Relaxed point defects in InGaN2 (Pna21)

Each is one defect in a periodic cell, named by the atoms that it adds and removes. Nearby atoms may have rearranged, and its site needn't be the most stable one. Unless it was free, the lattice is the bulk crystal's, which may come from another functional.

One N vacancy (Ga16In16N31, charge +3), loosely relaxed in r2SCAN:
63
Lattice="-5.8017 -6.7409 5.4457 5.8017 -6.7409 5.4457 -5.8017 6.7409 5.4457" pbc="T T T"
In -0.7 -1.118 2.814
N -0.368 -4.103 4.677
N -3.281 0.737 4.685
N -3.487 -2.422 4.89
N -0.58 -0.947 4.912
In -5.289 -5.934 5.031
In 0.521 -5.907 5.444
In -2.366 -4.183 5.428
In 3.399 -4.209 5.428
Ga -5.355 -2.519 5.447
In -5.288 0.832 5.434
Ga -5.339 4.208 5.448
Ga 0.467 -2.543 5.455
Ga -2.491 -0.842 5.464
In -2.425 2.529 5.475
N -2.529 -7.485 7.399
N 3.25 -7.464 7.4
N -5.422 -2.648 7.402
N 0.369 -2.637 7.392
N -2.552 -0.745 7.403
N -5.4 4.082 7.394
N 0.571 -5.799 7.612
N -2.303 -4.288 7.601
N 3.429 -4.313 7.601
N -5.212 0.953 7.595
N -8.115 2.434 7.623
N -2.336 2.418 7.622
In -0.565 -0.872 8.122
In -3.415 -9.287 8.191
In 2.337 -9.307 8.173
In -0.464 -7.607 8.169
Ga 2.43 -5.891 8.201
Ga -0.401 -4.211 8.185
In -3.426 -2.533 8.193
In -6.314 -0.782 8.17
Ga -3.353 0.843 8.182
Ga -6.239 2.486 8.185
Ga -2.931 -5.905 8.306
Ga -6.493 -3.884 8.304
N -0.396 -10.827 10.123
N -6.188 -4.109 10.144
N -0.373 -4.101 10.124
N -9.036 0.74 10.126
N -3.279 0.735 10.126
N -3.269 -5.994 10.152
N -3.475 -9.155 10.344
N -0.578 -7.696 10.332
N -9.274 -2.412 10.337
N -3.475 -2.416 10.346
N -6.374 -0.956 10.332
N -0.588 -0.971 10.343
Ga -2.437 -7.615 10.914
In -5.283 -5.91 10.91
In -2.357 -4.164 10.92
Ga -5.337 -2.503 10.899
Ga -8.238 -0.856 10.889
Ga -2.471 -0.836 10.894
N -2.511 -7.471 12.848
N -5.437 -2.655 12.831
N -5.227 -5.804 13.099
In -3.466 -9.225 13.619
Ga -3.314 -5.886 13.595
Ga -6.279 -4.211 13.595

One N vacancy (Ga16In16N31, charge +1), loosely relaxed in r2SCAN:
63
Lattice="-5.8017 -6.7409 5.4457 5.8017 -6.7409 5.4457 -5.8017 6.7409 5.4457" pbc="T T T"
N -2.308 2.447 2.175
In -0.526 -0.849 2.722
N -0.38 -4.101 4.682
N -3.278 0.746 4.683
N -3.456 -2.415 4.887
N -0.58 -0.947 4.89
Ga -5.33 -2.485 5.235
In -5.269 -5.921 5.433
In 0.516 -5.908 5.422
In 3.409 -4.199 5.445
In -2.37 -4.21 5.459
Ga 0.446 -2.523 5.453
Ga -2.446 -0.827 5.462
In -5.28 0.863 5.451
In -2.398 2.545 5.469
Ga -5.358 4.219 5.461
N -2.53 -7.462 7.403
N 3.273 -7.46 7.404
N 0.375 -2.626 7.402
N -2.551 -0.747 7.407
N -5.42 4.095 7.413
N -5.222 -5.774 7.611
N 0.564 -5.758 7.602
N -2.379 -4.271 7.631
N -5.226 0.932 7.62
N -2.316 2.421 7.631
In 2.407 -9.282 8.136
In -0.523 -7.548 8.137
In -3.576 -2.512 8.135
In -6.237 -0.933 8.141
In -3.417 -9.269 8.173
Ga -3.342 -5.882 8.191
Ga 2.44 -5.888 8.182
Ga -0.472 -4.187 8.178
In -0.553 -0.856 8.181
Ga -3.348 0.849 8.183
Ga -6.257 2.507 8.181
Ga -6.299 -4.331 8.278
N -3.272 -6.011 10.138
N -0.381 -4.097 10.124
N -9.068 0.739 10.137
N -3.272 0.745 10.132
N -0.373 -10.846 10.153
N -6.175 -4.119 10.176
N -3.476 -9.156 10.343
N -0.576 -7.67 10.335
N -9.283 -2.417 10.347
N -3.491 -2.414 10.327
N -6.374 -0.966 10.33
N -0.581 -0.949 10.351
Ga -2.457 -7.59 10.913
In -5.265 -5.933 10.926
In -2.386 -4.192 10.869
Ga -5.348 -2.517 10.93
Ga -8.248 -0.847 10.894
Ga -2.46 -0.843 10.894
N -2.462 -7.499 12.865
N -5.423 -2.634 12.878
N -2.321 -4.326 13.045
N -5.209 -5.822 13.091
In -3.436 -9.26 13.628
Ga -3.309 -5.907 13.634
Ga -6.238 -4.233 13.622

One N vacancy (Ga16In16N31, charge -1), loosely relaxed in r2SCAN:
63
Lattice="-5.8017 -6.7409 5.4457 5.8017 -6.7409 5.4457 -5.8017 6.7409 5.4457" pbc="T T T"
In -0.405 -0.653 2.667
N -0.385 -4.108 4.682
N -3.288 0.733 4.674
N -3.48 -2.415 4.89
N -0.579 -0.947 4.865
In 0.513 -5.907 5.437
In -2.402 -4.217 5.424
In 3.428 -4.212 5.424
Ga -5.351 -2.541 5.443
Ga 0.434 -2.523 5.439
Ga -2.451 -0.846 5.437
In -5.288 0.831 5.446
Ga -5.37 4.225 5.448
In -5.305 -5.924 5.522
In -2.396 2.528 5.456
N -2.511 -7.487 7.401
N 3.325 -7.451 7.401
N -5.429 -2.67 7.405
N 0.352 -2.658 7.389
N -2.542 -0.735 7.387
N -5.441 4.145 7.404
N 0.568 -5.802 7.61
N -2.355 -4.354 7.606
N 3.453 -4.321 7.604
N -5.229 0.965 7.613
N -8.125 2.419 7.627
N -2.319 2.416 7.619
In -0.526 -0.828 8.145
In -3.432 -9.29 8.167
In 2.425 -9.253 8.168
In -0.503 -7.592 8.184
Ga -3.293 -5.94 8.238
Ga 2.449 -5.904 8.176
Ga -6.32 -4.173 8.224
Ga -0.457 -4.231 8.181
In -3.413 -2.538 8.173
In -6.328 -0.827 8.167
Ga -3.349 0.843 8.179
Ga -6.256 2.549 8.185
N -0.373 -10.847 10.113
N -6.181 -4.099 10.143
N -0.378 -4.11 10.124
N -9.094 0.721 10.123
N -3.287 0.729 10.126
N -3.257 -6.009 10.163
N -3.486 -9.166 10.336
N -9.289 -2.428 10.341
N -3.482 -2.412 10.338
N -6.385 -0.955 10.332
N -0.594 -0.974 10.285
N -0.576 -7.702 10.351
Ga -2.45 -7.613 10.919
In -5.282 -5.915 10.882
In -2.379 -4.19 10.91
Ga -5.348 -2.51 10.912
Ga -8.265 -0.851 10.888
Ga -2.442 -0.843 10.895
N -2.531 -7.487 12.86
N -5.4 -2.629 12.856
N -5.221 -5.789 13.035
In -3.454 -9.273 13.62
Ga -3.36 -5.894 13.626
Ga -6.233 -4.221 13.619

One N vacancy (Ga16In16N31, charge +2, atomic moments summing to 0.5 μB), loosely relaxed in r2SCAN:
63
Lattice="-5.8017 -6.7409 5.4457 5.8017 -6.7409 5.4457 -5.8017 6.7409 5.4457" pbc="T T T"
In -0.566 -0.886 2.702
N -0.377 -4.105 4.68
N -3.285 0.74 4.681
N -3.482 -2.417 4.891
N -0.575 -0.938 4.857
In -5.296 -5.938 5.36
In 0.516 -5.907 5.437
In -2.378 -4.193 5.422
In 3.401 -4.21 5.42
Ga -5.351 -2.527 5.446
Ga 0.446 -2.524 5.438
Ga -2.464 -0.84 5.442
In -5.287 0.831 5.437
In -2.409 2.527 5.47
Ga -5.348 4.202 5.451
N -2.511 -7.503 7.396
N 3.261 -7.46 7.399
N -5.422 -2.647 7.403
N 0.353 -2.627 7.388
N -2.532 -0.74 7.392
N -5.416 4.104 7.399
N 0.562 -5.797 7.607
N -2.322 -4.304 7.596
N 3.424 -4.312 7.596
N -5.218 0.962 7.601
N -8.124 2.416 7.627
N -2.316 2.417 7.627
In -3.422 -9.297 8.18
In 2.387 -9.287 8.172
In -0.471 -7.607 8.172
Ga 2.426 -5.894 8.189
Ga -0.423 -4.21 8.177
In -3.418 -2.526 8.18
In -6.321 -0.793 8.165
In -0.539 -0.833 8.159
Ga -3.348 0.842 8.174
Ga -6.251 2.519 8.185
Ga -3.039 -5.92 8.26
Ga -6.438 -3.986 8.256
N -0.376 -10.859 10.147
N -3.273 -6.003 10.136
N -6.184 -4.114 10.129
N -0.383 -4.107 10.121
N -9.08 0.73 10.148
N -3.284 0.729 10.12
N -3.481 -9.16 10.34
N -0.581 -7.701 10.338
N -9.279 -2.425 10.334
N -3.478 -2.424 10.34
N -6.377 -0.96 10.33
N -0.59 -0.969 10.346
Ga -2.447 -7.613 10.913
In -5.285 -5.916 10.902
In -2.37 -4.184 10.916
Ga -5.343 -2.515 10.904
Ga -8.245 -0.863 10.885
Ga -2.474 -0.844 10.897
N -5.415 -2.656 12.847
N -2.522 -7.472 12.855
N -5.223 -5.8 13.059
In -3.467 -9.24 13.613
Ga -3.352 -5.892 13.624
Ga -6.244 -4.232 13.624

One Ga vacancy (Ga15In16N32, charge -3), relaxed in r2SCAN:
63
Lattice="-5.8017 -6.7409 5.4457 5.8017 -6.7409 5.4457 -5.8017 6.7409 5.4457" pbc="T T T"
In -0.546 -0.843 2.727
N -0.34 -4.128 4.685
N -3.271 0.731 4.672
N -3.272 -2.416 4.869
N -0.526 -0.924 4.893
In 0.531 -5.929 5.445
In -5.285 -5.837 5.449
In -2.382 -4.187 5.441
In 3.515 -4.147 5.447
Ga -2.423 -0.863 5.441
In -5.285 0.765 5.444
In -2.418 2.536 5.439
Ga 0.444 -2.526 5.454
Ga -5.354 4.22 5.463
N -2.541 -7.484 7.402
N 3.26 -7.486 7.396
N 0.359 -2.643 7.411
N -2.5 -0.708 7.406
N -5.433 4.097 7.416
N -5.45 -2.664 7.541
N -5.238 -5.81 7.628
N 0.572 -5.812 7.611
N -2.311 -4.34 7.621
N 3.464 -4.326 7.626
N -5.223 0.948 7.621
N -2.361 2.432 7.588
In -3.466 -2.534 8.067
In -6.312 -0.881 8.091
In -3.428 -9.274 8.192
In -0.525 -7.626 8.239
Ga -3.357 -5.896 8.183
Ga 2.445 -5.901 8.167
Ga -6.245 -4.203 8.203
Ga -0.446 -4.244 8.192
In -0.518 -0.827 8.202
Ga -3.351 0.854 8.197
Ga -6.26 2.505 8.185
In 2.328 -9.283 8.252
N -0.425 -10.969 10.037
N -3.33 -5.952 10.126
N -0.347 -4.1 10.138
N -9.07 0.734 10.132
N -3.275 0.751 10.143
N -6.221 -4.117 10.169
N -0.699 -7.537 10.307
N -9.287 -2.405 10.327
N -3.463 -2.413 10.307
N -6.39 -0.941 10.324
N -3.49 -9.143 10.356
N -0.564 -0.956 10.365
Ga -2.466 -7.537 10.888
In -5.292 -5.887 10.9
In -2.369 -4.186 10.873
Ga -5.35 -2.517 10.862
Ga -8.247 -0.838 10.902
Ga -2.455 -0.843 10.893
N -5.436 -2.652 12.811
N -2.555 -7.471 12.853
N -5.214 -5.81 13.043
N -2.328 -4.323 13.045
In -3.424 -9.279 13.599
Ga -3.348 -5.889 13.628
Ga -6.267 -4.24 13.623

One Ga vacancy (Ga15In16N32, charge -2, atomic moments summing to 0.7 μB), loosely relaxed in r2SCAN:
63
Lattice="-5.8017 -6.7409 5.4457 5.8017 -6.7409 5.4457 -5.8017 6.7409 5.4457" pbc="T T T"
In -0.542 -0.839 2.734
N -0.335 -4.128 4.682
N -3.27 0.726 4.679
N -3.284 -2.419 4.863
N -0.522 -0.919 4.9
In 0.533 -5.923 5.444
In -2.374 -4.178 5.442
Ga -2.423 -0.873 5.44
In -2.407 2.533 5.437
In -5.262 -5.848 5.467
In 3.449 -4.163 5.471
Ga 0.435 -2.526 5.456
In -5.267 0.768 5.455
Ga -5.346 4.22 5.469
N -2.543 -7.483 7.405
N 3.269 -7.479 7.394
N 0.363 -2.644 7.412
N -2.502 -0.716 7.403
N -5.434 4.1 7.417
N -5.468 -2.658 7.522
N -5.233 -5.803 7.631
N 0.575 -5.806 7.615
N -2.312 -4.336 7.623
N 3.462 -4.327 7.636
N -5.222 0.942 7.62
N -2.355 2.431 7.593
In -3.48 -2.536 8.059
In -6.318 -0.879 8.119
In -3.431 -9.276 8.186
In 2.358 -9.279 8.247
In -0.52 -7.615 8.172
Ga -3.352 -5.89 8.183
Ga 2.448 -5.906 8.175
Ga -6.246 -4.2 8.206
Ga -0.45 -4.238 8.191
In -0.522 -0.832 8.192
Ga -3.347 0.846 8.188
Ga -6.258 2.505 8.182
N -0.479 -10.99 10.026
N -3.303 -5.961 10.13
N -0.347 -4.111 10.143
N -9.068 0.739 10.135
N -3.266 0.745 10.138
N -6.207 -4.119 10.173
N -0.733 -7.517 10.258
N -9.281 -2.41 10.338
N -3.458 -2.41 10.302
N -6.387 -0.941 10.341
N -3.496 -9.153 10.352
N -0.555 -0.942 10.358
Ga -2.505 -7.559 10.907
In -5.282 -5.89 10.903
In -2.368 -4.179 10.878
Ga -5.339 -2.516 10.859
Ga -8.249 -0.837 10.904
Ga -2.448 -0.847 10.896
N -5.418 -2.645 12.814
N -2.558 -7.473 12.858
N -2.324 -4.327 13.043
N -5.22 -5.801 13.061
In -3.428 -9.28 13.616
Ga -3.346 -5.884 13.632
Ga -6.263 -4.218 13.578

One In vacancy (Ga16In15N32, charge -3), loosely relaxed in r2SCAN:
63
Lattice="-5.8017 -6.7409 5.4457 5.8017 -6.7409 5.4457 -5.8017 6.7409 5.4457" pbc="T T T"
In -0.49 -0.782 2.535
N -0.407 -4.09 4.702
N -3.27 0.729 4.686
N -0.587 -0.978 4.803
N -3.47 -2.405 4.917
In 0.499 -5.883 5.441
In -2.486 -4.276 5.427
In 3.537 -4.277 5.425
Ga -5.366 -2.549 5.437
Ga -5.365 4.234 5.434
Ga 0.425 -2.505 5.456
Ga -2.407 -0.853 5.455
In -5.275 0.826 5.454
In -2.4 2.548 5.461
N -2.527 -7.482 7.403
N 3.239 -7.482 7.391
N -5.432 -2.606 7.406
N 0.356 -2.592 7.417
N -2.486 -0.719 7.41
N -5.403 4.082 7.397
N 0.578 -5.774 7.614
N -2.317 -4.317 7.607
N 3.478 -4.324 7.608
N -5.233 0.952 7.627
N -2.333 2.421 7.617
N -5.212 -5.765 7.99
In -3.41 -2.525 8.137
In -3.417 -9.278 8.203
In 2.385 -9.275 8.196
In -0.524 -7.572 8.166
Ga -3.348 -5.89 8.182
Ga 2.459 -5.893 8.178
Ga -6.24 -4.205 8.183
Ga -0.45 -4.192 8.172
In -6.343 -0.826 8.205
Ga -3.346 0.844 8.178
Ga -6.26 2.538 8.199
In -0.466 -0.735 8.302
N -8.982 0.714 10.045
N -0.377 -10.767 10.071
N -0.354 -4.134 10.121
N -3.306 0.72 10.125
N -3.198 -6.012 10.15
N -6.234 -4.048 10.152
N -0.558 -7.67 10.333
N -3.519 -2.452 10.307
N -9.288 -2.431 10.315
N -3.474 -9.19 10.37
N -0.66 -1.053 10.376
N -6.375 -0.945 10.368
In -5.285 -5.912 10.713
Ga -2.433 -7.608 10.906
In -2.364 -4.19 10.881
Ga -5.369 -2.517 10.914
Ga -2.471 -0.88 10.876
Ga -8.314 -0.814 10.878
N -2.517 -7.486 12.84
N -5.214 -5.767 12.939
N -5.409 -2.613 12.852
N -2.319 -4.298 13.041
In -3.428 -9.281 13.585
Ga -3.37 -5.889 13.626
Ga -6.22 -4.221 13.64

One In vacancy (Ga16In15N32, charge -2, atomic moments summing to 0.7 μB), loosely relaxed in r2SCAN:
63
Lattice="-5.8017 -6.7409 5.4457 5.8017 -6.7409 5.4457 -5.8017 6.7409 5.4457" pbc="T T T"
In -0.49 -0.786 2.554
N -0.398 -4.103 4.694
N -3.269 0.729 4.689
N -0.578 -0.985 4.812
N -3.463 -2.403 4.906
In 3.515 -4.292 5.442
In -2.445 -4.231 5.445
In -5.276 0.821 5.449
Ga -5.377 4.237 5.436
In 0.513 -5.888 5.45
Ga -5.331 -2.527 5.461
Ga 0.433 -2.514 5.455
Ga -2.403 -0.849 5.455
In -2.408 2.548 5.463
N -2.534 -7.476 7.406
N 3.247 -7.479 7.39
N -5.425 -2.614 7.41
N 0.364 -2.604 7.41
N -2.493 -0.723 7.405
N -5.408 4.083 7.396
N 0.579 -5.777 7.62
N -2.316 -4.316 7.611
N 3.483 -4.325 7.61
N -5.228 0.949 7.621
N -2.329 2.422 7.63
N -5.213 -5.764 7.975
In -3.426 -9.275 8.197
In 2.386 -9.267 8.183
In -0.53 -7.564 8.164
Ga -3.35 -5.885 8.186
Ga 2.462 -5.896 8.181
Ga -6.24 -4.208 8.19
Ga -0.447 -4.195 8.178
In -3.405 -2.524 8.157
In -6.332 -0.828 8.194
Ga -3.345 0.839 8.178
Ga -6.254 2.533 8.189
In -0.479 -0.763 8.281
N -0.378 -10.738 10.047
N -8.982 0.744 10.041
N -0.361 -4.139 10.127
N -3.299 0.714 10.125
N -3.195 -6.014 10.154
N -6.24 -4.045 10.158
N -0.564 -7.696 10.332
N -9.299 -2.427 10.322
N -3.534 -2.443 10.322
N -3.454 -9.207 10.368
N -0.653 -1.041 10.357
N -6.406 -0.922 10.36
In -5.284 -5.91 10.702
Ga -2.438 -7.61 10.913
In -2.37 -4.187 10.884
Ga -5.389 -2.507 10.914
Ga -2.459 -0.882 10.878
Ga -8.329 -0.83 10.897
N -2.518 -7.486 12.853
N -5.22 -5.779 12.937
N -5.418 -2.609 12.856
N -2.32 -4.301 13.05
In -3.429 -9.288 13.594
Ga -3.38 -5.884 13.588
Ga -6.218 -4.233 13.591

One interstitial N atom (Ga16In16N33, charge +1, atomic moments summing to 1.5 μB), loosely relaxed in r2SCAN:
65
Lattice="-5.8017 -6.7409 5.4457 5.8017 -6.7409 5.4457 -5.8017 6.7409 5.4457" pbc="T T T"
N -2.326 2.409 2.207
In -0.498 -0.83 2.752
N -3.974 -2.438 4.499
N -0.282 -4.128 4.705
N -3.239 0.714 4.724
N -0.458 -0.895 4.922
N -2.957 -2.438 5.302
In 0.571 -5.961 5.482
In -5.277 -5.887 5.478
In 3.341 -4.237 5.495
Ga -5.673 -2.543 5.502
Ga 0.478 -2.515 5.49
In -5.249 0.803 5.48
In -2.381 2.563 5.465
Ga -5.326 4.217 5.508
In -2.171 -4.441 5.588
Ga -2.219 -0.637 5.608
N -2.526 -7.469 7.421
N 3.312 -7.468 7.404
N -5.429 -2.63 7.409
N 0.383 -2.643 7.432
N -5.412 4.109 7.45
N -2.457 -0.686 7.508
N -5.214 -5.782 7.632
N -5.207 0.941 7.635
N -8.084 2.4 7.598
N -2.338 2.428 7.624
N 0.601 -5.812 7.653
N -2.288 -4.346 7.72
In 2.364 -9.313 7.826
In -3.395 -2.525 8.142
In -3.408 -9.27 8.203
In -0.526 -7.578 8.191
Ga -3.356 -5.912 8.221
Ga 2.474 -5.919 8.218
Ga -6.248 -4.227 8.193
Ga -0.393 -4.227 8.236
In -6.33 -0.815 8.183
In -0.446 -0.829 8.236
Ga -3.344 0.873 8.221
Ga -6.221 2.52 8.2
N -0.481 -10.896 10.148
N -6.191 -4.101 10.126
N -3.269 0.709 10.15
N -3.276 -5.997 10.154
N -0.302 -4.117 10.169
N -9.076 0.734 10.156
N -6.392 -0.936 10.337
N -3.465 -9.161 10.367
N -0.655 -7.646 10.358
N -9.275 -2.418 10.356
N -3.467 -2.431 10.364
N -0.535 -0.955 10.382
In -2.315 -4.231 10.842
Ga -2.506 -7.568 10.944
In -5.232 -5.833 10.939
Ga -5.389 -2.517 10.863
Ga -8.259 -0.869 10.924
Ga -2.408 -0.844 10.888
N -5.502 -2.64 12.806
N -2.538 -7.472 12.887
N -5.205 -5.762 13.105
In -3.411 -9.282 13.641
Ga -6.276 -4.217 13.642
Ga -3.33 -5.874 13.654

One interstitial N atom (Ga16In16N33, charge +3), loosely relaxed in r2SCAN:
65
Lattice="-5.8017 -6.7409 5.4457 5.8017 -6.7409 5.4457 -5.8017 6.7409 5.4457" pbc="T T T"
In -0.533 -0.804 2.271
N -0.419 -4.264 4.565
N -3.234 0.711 4.685
N -3.459 -2.416 4.918
Ga 0.688 -2.87 5.061
In 0.492 -6.003 5.442
In -2.364 -4.2 5.443
In 3.479 -4.244 5.448
In -5.278 0.837 5.403
In -2.385 2.524 5.448
Ga -5.356 4.206 5.42
In -5.189 -5.801 5.457
Ga -5.364 -2.498 5.47
N -0.441 -1.297 5.643
Ga -2.583 -0.841 5.59
N -0.226 -1.711 6.91
N 0.463 -2.825 7.071
N 3.204 -7.485 7.43
N -2.527 -7.428 7.357
N -5.464 -2.646 7.404
N -5.423 4.074 7.409
N -2.7 -0.667 7.491
N -5.309 0.958 7.541
N -5.228 -5.761 7.637
N 0.575 -5.787 7.604
N -2.335 -4.292 7.611
N 3.456 -4.328 7.614
N -2.338 2.407 7.605
In -3.361 -9.251 8.042
In -6.354 -0.831 8.123
Ga -6.338 2.48 8.082
In 2.342 -9.292 8.192
In -0.545 -7.561 8.172
Ga -3.352 -5.889 8.18
Ga 2.44 -5.891 8.193
Ga -0.502 -4.319 8.195
Ga -6.272 -4.207 8.2
In -3.477 -2.534 8.186
Ga -3.502 0.934 8.188
In -0.843 -0.351 8.474
N -0.352 -10.818 10.121
N -3.309 -6.035 10.119
N -6.192 -4.146 10.142
N -0.388 -4.089 10.093
N -9.051 0.748 10.105
N -3.297 0.747 10.129
N -3.33 -9.202 10.202
N -0.575 -7.674 10.331
N -9.297 -2.422 10.326
N -3.509 -2.438 10.338
N -6.402 -1.002 10.285
N -0.603 -0.893 10.517
Ga -2.446 -7.594 10.878
In -2.408 -4.207 10.863
Ga -5.378 -2.537 10.899
Ga -2.567 -0.863 10.928
Ga -8.25 -0.832 10.865
In -5.243 -5.853 10.974
N -2.593 -7.477 12.819
N -5.446 -2.579 12.84
N -2.389 -4.309 13.011
N -5.257 -5.697 13.107
In -3.342 -9.272 13.639
Ga -3.376 -5.879 13.617
Ga -6.269 -4.113 13.624

One interstitial N atom (Ga16In16N33, charge -1), loosely relaxed in r2SCAN:
65
Lattice="-5.8017 -6.7409 5.4457 5.8017 -6.7409 5.4457 -5.8017 6.7409 5.4457" pbc="T T T"
N -2.29 2.402 2.173
In -0.559 -0.894 2.74
N -0.377 -4.1 4.61
N -3.225 0.702 4.67
N -3.467 -2.432 4.826
N -0.557 -0.981 4.9
In -2.417 -4.26 5.308
In -5.262 -5.947 5.411
Ga 0.471 -2.554 5.43
Ga -5.333 -2.545 5.412
Ga -2.431 -0.884 5.436
In -2.365 2.515 5.424
In 0.495 -5.874 5.451
In 3.454 -4.237 5.461
In -5.215 0.76 5.473
Ga -5.299 4.217 5.48
N -2.353 -4.902 7.269
N -2.557 -7.682 7.368
N 3.272 -7.492 7.407
N -5.43 -2.651 7.373
N 0.496 -2.608 7.371
N -2.508 -0.681 7.37
N -5.423 4.093 7.413
N -5.311 -5.875 7.584
N 0.621 -5.765 7.622
N -5.205 0.916 7.631
N -2.303 2.374 7.587
In 2.374 -9.324 8.064
In -0.563 -7.518 8.126
Ga -3.458 -6.14 8.11
In -0.516 -0.879 8.137
Ga -6.275 2.496 8.099
In -3.432 -9.398 8.181
Ga 2.481 -5.911 8.181
Ga -6.217 -4.251 8.165
In -3.501 -2.352 8.238
In -6.325 -0.84 8.173
Ga -3.33 0.852 8.186
Ga -0.24 -4.139 8.287
N -2.108 -3.861 8.267
N -9.099 0.648 10.015
N -0.357 -10.878 10.115
N -3.307 -6.107 10.055
N -6.152 -4.108 10.113
N -3.278 0.737 10.135
N -0.181 -4.156 10.237
N -3.45 -9.219 10.329
N -0.557 -7.711 10.299
N -9.244 -2.448 10.297
N -0.577 -0.992 10.312
N -6.375 -0.942 10.338
N -3.521 -2.363 10.418
In -2.336 -4.219 10.592
Ga -2.433 -7.629 10.854
In -5.27 -5.923 10.871
Ga -5.371 -2.517 10.93
Ga -8.253 -0.879 10.876
Ga -2.447 -0.841 10.916
N -2.48 -7.486 12.789
N -2.328 -4.354 12.91
N -5.468 -2.628 12.868
N -5.233 -5.808 13.027
Ga -3.344 -5.915 13.525
In -3.339 -9.267 13.591
Ga -6.246 -4.236 13.612

One interstitial N atom (Ga16In16N33, charge -3), loosely relaxed in r2SCAN:
65
Lattice="-5.8017 -6.7409 5.4457 5.8017 -6.7409 5.4457 -5.8017 6.7409 5.4457" pbc="T T T"
N -2.241 2.387 2.123
In -0.65 -1.041 2.86
N -0.424 -4.133 4.702
N -3.234 0.723 4.676
N -3.478 -2.398 4.844
N -0.632 -1.088 5.066
In -5.251 -5.901 5.327
In 3.443 -4.196 5.404
In -5.253 0.761 5.449
In -2.335 2.531 5.409
In 0.529 -5.875 5.49
In -2.504 -4.254 5.542
Ga 0.455 -2.592 5.507
Ga -2.482 -0.883 5.496
Ga -5.309 4.228 5.462
Ga -5.292 -2.706 5.553
N -4.445 -4.56 6.663
N 3.245 -7.529 7.366
N -2.551 -7.414 7.365
N -2.556 -0.742 7.442
N -5.426 4.066 7.403
N 0.516 -2.646 7.455
N -5.537 -2.439 7.491
N 0.65 -5.804 7.648
N -5.223 0.983 7.611
N -2.375 2.433 7.573
N -2.1 -4.264 7.732
In -3.429 -9.222 8.142
Ga -3.468 -5.778 8.062
Ga -6.08 -4.291 8.08
In -3.47 -2.613 8.107
In -0.494 -0.843 8.06
In 2.317 -9.304 8.16
In -0.55 -7.548 8.176
Ga 2.53 -5.913 8.166
In -6.374 -0.718 8.226
Ga -3.362 0.852 8.182
Ga -6.271 2.511 8.19
Ga -0.306 -4.203 8.252
N -5.389 -6.088 8.426
N -0.442 -10.848 9.978
N -9.021 0.668 9.957
N -3.144 -5.982 10.108
N -6.171 -4.008 10.112
N -3.281 0.734 10.13
N -0.264 -4.122 10.191
N -3.486 -9.161 10.311
N -0.527 -7.765 10.326
N -9.242 -2.422 10.331
N -3.456 -2.418 10.304
N -0.548 -0.954 10.29
N -6.354 -0.892 10.38
In -5.264 -5.942 10.64
In -2.321 -4.192 10.827
Ga -2.406 -7.583 10.858
Ga -5.337 -2.487 10.872
Ga -2.432 -0.859 10.865
Ga -8.242 -0.828 10.871
N -2.526 -7.462 12.789
N -5.463 -2.601 12.812
N -5.249 -5.776 12.915
N -2.328 -4.296 13.009
Ga -3.376 -5.885 13.502
Ga -6.283 -4.216 13.514
In -3.283 -9.286 13.606

One interstitial N atom (Ga16In16N33, charge +2, atomic moments summing to 0.7 μB), loosely relaxed in r2SCAN:
65
Lattice="-5.8017 -6.7409 5.4457 5.8017 -6.7409 5.4457 -5.8017 6.7409 5.4457" pbc="T T T"
N -2.323 2.411 2.196
In -0.49 -0.828 2.731
N -3.936 -2.395 4.586
N -0.31 -4.117 4.704
N -3.239 0.728 4.717
N -0.456 -0.894 4.908
N -3.009 -2.434 5.367
In 0.585 -5.963 5.479
In -5.279 -5.897 5.484
In 3.345 -4.243 5.486
Ga -5.74 -2.559 5.545
Ga 0.478 -2.513 5.497
In -5.249 0.81 5.487
In -2.382 2.584 5.462
Ga -5.331 4.214 5.499
In -2.137 -4.543 5.62
Ga -2.15 -0.525 5.608
N -2.526 -7.474 7.42
N 3.312 -7.457 7.401
N -5.443 -2.631 7.421
N 0.384 -2.643 7.432
N -5.414 4.106 7.441
N -2.472 -0.697 7.467
N -5.211 -5.78 7.637
N 0.6 -5.809 7.648
N -5.217 0.945 7.642
N -8.101 2.407 7.615
N -2.335 2.425 7.622
N -2.293 -4.342 7.71
In 2.376 -9.296 7.788
In -3.412 -9.273 8.2
In -0.527 -7.576 8.178
Ga -3.358 -5.919 8.22
Ga 2.473 -5.904 8.207
Ga -6.254 -4.234 8.202
Ga -0.389 -4.224 8.237
In -3.411 -2.533 8.155
In -6.336 -0.813 8.196
In -0.45 -0.842 8.234
Ga -3.355 0.877 8.204
Ga -6.229 2.526 8.193
N -0.459 -10.895 10.143
N -3.258 -6.003 10.149
N -6.186 -4.102 10.133
N -9.084 0.718 10.149
N -3.264 0.709 10.131
N -0.31 -4.122 10.165
N -9.283 -2.418 10.345
N -3.469 -9.165 10.367
N -0.628 -7.66 10.351
N -3.465 -2.429 10.364
N -0.54 -0.955 10.374
N -6.392 -0.936 10.35
In -2.313 -4.23 10.849
Ga -2.496 -7.577 10.938
In -5.211 -5.827 10.936
Ga -5.387 -2.517 10.87
Ga -8.265 -0.889 10.924
Ga -2.406 -0.844 10.88
N -5.484 -2.643 12.822
N -2.532 -7.47 12.877
N -5.215 -5.775 13.099
In -3.409 -9.281 13.628
Ga -3.34 -5.883 13.645
Ga -6.276 -4.225 13.633
